Relaxed surfaces of Sr2Pd (Pnma)

Miller indices refer to the conventional cell with roughly a = 8.3 Å, b = 5.0 Å, c = 9.8 Å. A slab's termination, or an adsorbate's site, needn't be the most stable one. Unless it was free, the lattice is the bulk crystal's, which may come from another functional.

A (100) slab (8 Pd and 16 Sr atoms), relaxed in r2SCAN:
24
Lattice="4.7778 0 0 0 9.8288 0 0 0 31.8054" pbc="T T F"
Sr 1.194 7.33 7.649
Sr 1.194 3.658 8.373
Pd 3.583 6.006 9.35
Sr 3.583 9.408 10.056
Pd 1.194 1.476 10.301
Sr 3.583 3.292 11.523
Sr 1.194 6.536 11.584
Sr 1.194 0.566 13.059
Pd 3.583 8.651 13.845
Pd 1.194 3.72 13.943
Sr 3.583 5.613 14.61
Sr 3.583 1.676 15.725
Sr 1.194 8.153 16.08
Sr 1.194 4.216 17.196
Pd 3.583 6.109 17.862
Pd 1.194 1.177 17.96
Sr 3.583 9.263 18.746
Sr 3.583 3.292 20.221
Sr 1.194 6.537 20.283
Pd 3.583 8.353 21.504
Sr 1.194 0.421 21.75
Pd 1.194 3.823 22.456
Sr 3.583 6.171 23.433
Sr 3.583 2.498 24.156

A (101) slab (8 Pd and 16 Sr atoms), relaxed in r2SCAN with the first 8 atoms held:
24
Lattice="4.7778 0 0 0 12.9036 0 0 0 27.5237" pbc="T T F"
Pd 3.583 10.594 11.367
Pd 1.194 2.31 13.17
Sr 3.583 5.096 13.215
Sr 1.194 11.752 13.455
Sr 3.583 8.867 14.068
Pd 1.194 6.971 14.693
Sr 3.583 1.389 14.941
Sr 1.194 4.028 15.965
Sr 3.583 1.771 7.306
Sr 3.583 7.836 8.076
Pd 1.194 1.462 9.127
Sr 1.194 11.392 9.325
Sr 1.194 4.385 9.817
Pd 3.583 6.263 10.497
Sr 3.583 1.227 11.162
Sr 1.194 8.053 11.332
Pd 3.583 11.417 15.937
Sr 1.194 9.664 17.088
Sr 3.583 6.453 17.159
Pd 3.583 3.098 17.693
Sr 1.194 0.556 17.941
Pd 1.194 7.225 18.956
Sr 1.194 4.32 19.725
Sr 3.583 8.307 20.485

A (010) slab (12 Pd and 24 Sr atoms), relaxed in r2SCAN:
36
Lattice="8.3604 0 0 0 9.8288 0 0 0 27.3444" pbc="T T F"
Sr 3.321 0.972 7.279
Sr 7.501 3.943 7.279
Sr 3.898 6.343 7.675
Sr 8.078 8.4 7.675
Pd 6.306 1.247 8.19
Pd 2.125 3.668 8.19
Pd 6.392 6.007 9.723
Pd 2.212 8.736 9.723
Sr 0.375 1.661 10.065
Sr 4.555 3.254 10.065
Sr 1.166 5.707 10.093
Sr 5.346 9.037 10.093
Sr 2.969 0.654 12.44
Sr 7.149 4.26 12.44
Pd 6.191 1.145 12.515
Pd 2.011 3.77 12.515
Sr 3.999 6.522 12.522
Sr 8.179 8.221 12.522
Sr 0.181 1.608 14.823
Sr 4.361 3.306 14.823
Pd 6.35 6.059 14.829
Pd 2.169 8.684 14.829
Sr 1.211 5.569 14.904
Sr 5.391 9.175 14.904
Sr 3.014 0.792 17.251
Sr 7.194 4.122 17.251
Sr 3.805 6.575 17.279
Sr 7.985 8.168 17.279
Pd 6.149 1.093 17.621
Pd 1.969 3.822 17.621
Pd 6.235 6.161 19.154
Pd 2.055 8.582 19.154
Sr 0.282 1.428 19.669
Sr 4.462 3.486 19.669
Sr 0.859 5.886 20.065
Sr 5.039 8.857 20.065
